Relaxed crystal structures

Ba2RhH2 (I4/mmm), relaxed in r2SCAN+rVV10:
{"group": "I4/mmm", "cell": {"a": 3.918, "c": 15.993}, "sites": [["Ba", "4e", 0, 0, 0.3869], ["Rh", "2a", 0, 0, 0], ["H", "4e", 0, 0, 0.1063]]}

TaN2H2 (R3m), relaxed in r2SCAN+rVV10:
{"group": "R3m", "cell": {"a": 3.079, "c": 15.976}, "sites": [["Ta", "3a", 0, 0, 0], ["N", "3a", 0, 0, 0.4079], ["N", "3a", 0, 0, 0.2588], ["H", "3a", 0, 0, 0.4715], ["H", "3a", 0, 0, 0.1953]]}

Cs2AuH2 (I4/mmm), relaxed in r2SCAN+rVV10:
{"group": "I4/mmm", "cell": {"a": 4.414, "c": 18.69}, "sites": [["Cs", "4e", 0, 0, 0.384], ["Au", "2a", 0, 0, 0], ["H", "4e", 0, 0, 0.0879]]}

Cs2NH2 (C2), relaxed in r2SCAN+rVV10:
{"group": "C2", "cell": {"a": 7.971, "b": 5.674, "c": 8.434, "beta": 100.86}, "sites": [["Cs", "4c", 0.7088, 0.04, 0.2114], ["N", "2a", 0, -0.1007, 0], ["H", "4c", 0.9357, 0.0134, -0.0852]]}

Cs2F (P-4m2), relaxed in r2SCAN+rVV10:
{"group": "P-4m2", "cell": {"a": 4.72, "c": 7.936}, "sites": [["Cs", "2g", 0, 0.5, 0.1987], ["F", "1a", 0, 0, 0]]}

Cs2AuH2 (R-3m), relaxed in r2SCAN+rVV10:
{"group": "R-3m", "cell": {"a": 5.237, "c": 27.541}, "sites": [["Cs", "6c", 0, 0, 0.2556], ["Au", "3a", 0, 0, 0], ["H", "6c", 0, 0, 0.0595]]}

K2NH2 (C2), relaxed in r2SCAN+rVV10:
{"group": "C2", "cell": {"a": 6.995, "b": 5.179, "c": 7.358, "beta": 99.58}, "sites": [["K", "4c", 0.7074, 0.106, 0.2215], ["N", "2a", 0, -0.0415, 0], ["H", "4c", 0.9258, 0.0829, -0.0957]]}

Cs2AuH2 (P4/mnc), relaxed in r2SCAN+rVV10:
{"group": "P4/mnc", "cell": {"a": 9.854, "c": 18.92}, "sites": [["Cs", "4e", 0, 0, 0.3842], ["Cs", "16i", 0.0992, 0.3, 0.1145], ["Au", "2a", 0, 0, 0], ["Au", "8h", 0.4, 0.2007, 0], ["H", "4e", 0, 0, 0.0868], ["H", "16i", 0.4, 0.2007, 0.0868]]}

Cs2AuH2 (Cmce), relaxed in r2SCAN+rVV10:
{"group": "Cmce", "cell": {"a": 17.913, "b": 6.487, "c": 6.481}, "sites": [["Cs", "8d", 0.3857, 0, 0], ["Au", "4a", 0, 0, 0], ["H", "8f", 0, 0.1795, 0.1797]]}

Cs2AuH2 (I4/mmm), relaxed in r2SCAN+rVV10:
{"group": "I4/mmm", "cell": {"a": 6.168, "c": 8.815}, "sites": [["Cs", "4d", 0, 0.5, 0.25], ["Au", "2a", 0, 0, 0], ["H", "4e", 0, 0, 0.1864]]}

Cs2AuH2 (P21/m), relaxed in r2SCAN+rVV10:
{"group": "P2_1/m", "cell": {"a": 9.423, "b": 6.028, "c": 11.117, "beta": 102.76}, "sites": [["Cs", "2e", 0.0292, 0.25, 0.1379], ["Cs", "2e", 0.3913, 0.25, 0.5858], ["Cs", "2e", 0.545, 0.25, 0.1415], ["Cs", "2e", 0.9061, 0.25, 0.5908], ["Au", "2e", 0.221, 0.25, 0.8843], ["Au", "2e", 0.714, 0.25, 0.8659], ["H", "2e", 0.0997, 0.25, 0.4095], ["H", "2e", 0.5396, 0.25, 0.8653], ["H", "2e", 0.606, 0.25, 0.4173], ["H", "2e", 0.8877, 0.25, 0.8642]]}
